Relaxed structures: Fm-3m Rb2TeCl6(111) on P63mc CdSe(10-10)

2 cells of Rb2TeCl6(111) on 3 of CdSe(10-10), with [10-1] along [0001]; the film is strained by +4.5% and −1.7% in the plane and −0.8% along its normal. The learned potential PET-MAD placed the film on the substrate, for up to three pairs of terminations. DFT then relaxed up to 6 Å on each side of the interface, with the rest of the substrate held and the rest of the film rigid, and the same atoms of each slab alone.

The interface (36 Cd, 48 Cl, 16 Rb, 36 Se and 8 Te atoms), relaxed in r2SCAN+rVV10:
144
Lattice="0 7.0487 0 -12.9854 0 0 0 0 57.6" pbc="T T F"
Se -10.822 4.154 7.064
Se -6.494 4.154 7.064
Se -2.165 4.154 7.064
Cd -10.818 6.536 7.901
Cd -6.49 6.536 7.901
Cd -2.161 6.536 7.901
Cd -8.657 3.524 8.412
Cd -4.328 3.524 8.412
Cd 0 3.524 8.412
Se -8.656 0.805 8.532
Se -4.327 0.805 8.532
Se 0.001 0.805 8.532
Se -8.658 4.354 10.966
Se -4.329 4.354 10.966
Se -0.001 4.354 10.966
Cd -8.656 7.003 11.052
Cd -4.328 7.003 11.052
Cd 0.001 7.003 11.052
Se -10.821 0.87 12.244
Se -6.493 0.87 12.244
Se -2.164 0.87 12.244
Cd -10.821 3.523 12.244
Cd -6.493 3.523 12.244
Cd -2.164 3.523 12.244
Se -10.821 4.394 14.743
Se -6.493 4.394 14.743
Se -2.164 4.394 14.743
Cd -10.821 7.047 14.743
Cd -6.493 7.047 14.743
Cd -2.164 7.047 14.743
Se -8.657 0.87 15.992
Se -4.329 0.87 15.992
Se 0 0.87 15.992
Cd -8.657 3.523 15.992
Cd -4.329 3.523 15.992
Cd 0 3.523 15.992
Se -8.657 4.394 18.491
Se -4.329 4.394 18.491
Se 0 4.394 18.491
Cd -8.657 7.047 18.491
Cd -4.329 7.047 18.491
Cd 0 7.047 18.491
Se -10.821 0.87 19.741
Se -6.493 0.87 19.741
Se -2.164 0.87 19.741
Cd -10.821 3.523 19.741
Cd -6.493 3.523 19.741
Cd -2.164 3.523 19.741
Se -10.821 4.394 22.24
Se -6.493 4.394 22.24
Se -2.164 4.394 22.24
Cd -10.821 7.047 22.24
Cd -6.493 7.047 22.24
Cd -2.164 7.047 22.24
Se -4.327 0.91 23.417
Cd -8.649 3.496 23.439
Cd -0.011 3.486 23.441
Se 0 0.842 23.509
Se -8.661 0.852 23.482
Cd -4.326 3.572 23.561
Cd -4.31 0.038 25.887
Se -8.62 4.379 25.941
Se -0.045 4.396 25.936
Cd -8.657 0.03 26.018
Cd -0.044 0.049 26.07
Se -4.323 4.344 26.134
Cd -10.832 3.169 26.513
Cd -6.534 3.11 26.933
Cd -2.104 3.17 27.025
Se -6.448 0.587 27.274
Se -10.823 0.762 27.322
Se -2.236 0.635 27.358
Cl -7.421 3.753 29.578
Cl -1.475 4.132 29.628
Rb -4.438 5.739 29.782
Cl -4.328 2.011 30.133
Cl -10.8 5.336 30.165
Cl -0.625 0.703 30.391
Cl -7.59 0.118 30.506
Rb -10.54 1.919 30.503
Te -0.015 5.576 31.426
Te -6.443 2.159 31.473
Cl -5.456 4.152 32.73
Cl -12.289 3.546 32.856
Cl -2.106 5.756 32.892
Rb -2.35 2.215 32.973
Cl -5.396 0.631 33.132
Cl -8.517 2.318 33.065
Rb -8.682 5.623 33.145
Cl -11.782 6.946 33.107
Cl -3.411 0.315 35.92
Cl -9.873 0.363 35.914
Rb -6.636 2.102 35.924
Cl -0.212 2.114 35.933
Cl -9.904 3.839 35.92
Cl -3.38 3.887 35.914
Cl -6.705 5.638 35.933
Rb -0.143 5.627 35.924
Te -2.326 2.099 37.374
Te -8.819 5.623 37.374
Cl -1.266 0.313 38.832
Cl -7.729 0.357 38.831
Rb -11.006 2.097 38.822
Cl -4.44 2.085 38.812
Cl -7.759 3.838 38.832
Cl -1.236 3.882 38.831
Cl -10.932 5.61 38.812
Rb -4.513 5.621 38.822
Cl -12.068 0.315 41.733
Cl -5.545 0.363 41.727
Cl -8.869 2.114 41.746
Rb -2.308 2.102 41.737
Cl -5.576 3.839 41.733
Cl -12.037 3.887 41.727
Rb -8.8 5.627 41.737
Cl -2.376 5.638 41.746
Te -10.983 2.099 43.187
Te -4.49 5.623 43.187
Cl -9.923 0.313 44.645
Cl -3.4 0.357 44.643
Rb -6.677 2.097 44.635
Cl -0.111 2.085 44.625
Cl -3.431 3.838 44.645
Cl -9.893 3.882 44.643
Cl -6.604 5.61 44.625
Rb -0.185 5.621 44.635
Cl -7.765 0.336 47.54
Rb -11.017 2.095 47.527
Cl -1.272 3.86 47.54
Rb -4.524 5.619 47.527
Cl -1.26 0.348 47.553
Cl -4.641 2.091 47.563
Cl -7.753 3.872 47.553
Cl -11.134 5.616 47.563
Te -6.719 2.093 49.082
Te -0.226 5.617 49.082
Rb -2.45 2.098 50.169
Rb -8.942 5.623 50.169
Cl -5.646 0.269 50.472
Cl -12.11 0.364 50.49
Cl -8.868 2.098 50.468
Cl -12.139 3.794 50.472
Cl -5.617 3.888 50.49
Cl -2.376 5.623 50.468

The strained slab of Fm-3m Rb2TeCl6(111) alone (48 Cl, 16 Rb and 8 Te atoms), relaxed in r2SCAN+rVV10:
72
Lattice="0 7.0487 0 -12.9854 0 0 0 0 33.6" pbc="T T F"
Cl -7.838 0.484 6.558
Cl -1.331 3.981 6.577
Cl -1.011 0.557 6.684
Cl -4.428 2.029 6.65
Cl -7.489 4.102 6.684
Cl -10.914 5.551 6.664
Rb -10.863 2.092 6.947
Rb -4.355 5.626 6.941
Te -6.588 2.144 8.014
Te -0.093 5.662 8.024
Cl -5.681 0.271 9.514
Cl -8.665 2.242 9.536
Cl -12.17 3.8 9.53
Cl -2.171 5.758 9.543
Cl -11.938 0.271 9.6
Rb -2.312 2.177 9.595
Cl -5.432 3.795 9.592
Rb -8.803 5.685 9.597
Cl -3.426 0.342 12.472
Cl -9.888 0.39 12.466
Rb -6.651 2.129 12.476
Cl -0.227 2.141 12.485
Cl -9.919 3.866 12.472
Cl -3.395 3.915 12.466
Cl -6.719 5.665 12.485
Rb -0.158 5.654 12.476
Te -2.341 2.126 13.927
Te -8.833 5.65 13.927
Cl -1.281 0.34 15.384
Cl -7.743 0.385 15.383
Rb -11.021 2.124 15.374
Cl -4.455 2.112 15.364
Cl -7.774 3.865 15.384
Cl -1.251 3.909 15.383
Cl -10.947 5.637 15.364
Rb -4.528 5.648 15.374
Cl -12.083 0.342 18.285
Cl -5.559 0.39 18.279
Cl -8.884 2.141 18.298
Rb -2.322 2.129 18.289
Cl -12.052 3.915 18.279
Cl -5.59 3.866 18.285
Rb -8.815 5.654 18.289
Cl -2.391 5.665 18.298
Te -10.998 2.126 19.739
Te -4.505 5.65 19.739
Cl -9.938 0.34 21.197
Cl -3.415 0.385 21.195
Rb -6.692 2.124 21.187
Cl -0.126 2.112 21.177
Cl -9.908 3.909 21.195
Cl -3.445 3.865 21.197
Cl -6.619 5.637 21.177
Rb -0.199 5.648 21.187
Cl -7.779 0.363 24.092
Cl -1.275 0.375 24.105
Rb -11.032 2.122 24.079
Cl -4.656 2.119 24.115
Cl -7.767 3.899 24.105
Cl -1.287 3.887 24.092
Cl -11.149 5.643 24.115
Rb -4.539 5.647 24.079
Te -6.733 2.12 25.634
Te -0.241 5.644 25.634
Rb -2.465 2.126 26.721
Rb -8.957 5.65 26.721
Cl -5.661 0.297 27.024
Cl -12.125 0.391 27.042
Cl -8.883 2.125 27.02
Cl -12.154 3.821 27.024
Cl -5.632 3.915 27.042
Cl -2.39 5.65 27.02
